Relaxed crystal structures

Mg3Ni7As4 (C2/m), relaxed in r2SCAN:
{"group": "C2/m", "cell": {"a": 14.17, "b": 3.76, "c": 8.722, "beta": 124.22}, "sites": [["Mg", "2a", 0, 0, 0], ["Mg", "4i", 0.3367, 0, 0.3514], ["Ni", "2c", 0, 0, 0.5], ["Ni", "4i", 0.1683, 0, 0.4239], ["Ni", "4i", 0.3091, 0, 0.9818], ["Ni", "4i", 0.487, 0, 0.7129], ["As", "4i", 0.1085, 0, 0.8201], ["As", "4i", 0.3317, 0, 0.7371]]}

Mg2Ni7 (C2/m), relaxed in r2SCAN:
{"group": "C2/m", "cell": {"a": 4.626, "b": 8.024, "c": 6.115, "beta": 105.33}, "sites": [["Mg", "4i", 0.4099, 0, 0.7341], ["Ni", "2a", 0, 0, 0], ["Ni", "4e", 0.25, 0.25, 0], ["Ni", "8j", 0.1134, 0.1682, 0.3435]]}

Mg2Ni7 (C2/m), relaxed in PBEsol:
{"group": "C2/m", "cell": {"a": 4.614, "b": 7.979, "c": 6.085, "beta": 105.17}, "sites": [["Mg", "4i", 0.4106, 0, 0.7345], ["Ni", "2a", 0, 0, 0], ["Ni", "4e", 0.25, 0.25, 0], ["Ni", "8j", 0.1139, 0.1675, 0.3444]]}

MgNi6As4 (P-6m2), relaxed in r2SCAN:
{"group": "P-6m2", "cell": {"a": 6.892, "c": 3.563}, "sites": [["Mg", "1a", 0, 0, 0], ["Ni", "3j", 0.5382, 0.4618, 0], ["Ni", "3k", 0.1998, 0.8002, 0.5], ["As", "1c", "1/3", "2/3", 0], ["As", "3k", 0.8179, 0.1821, 0.5]]}
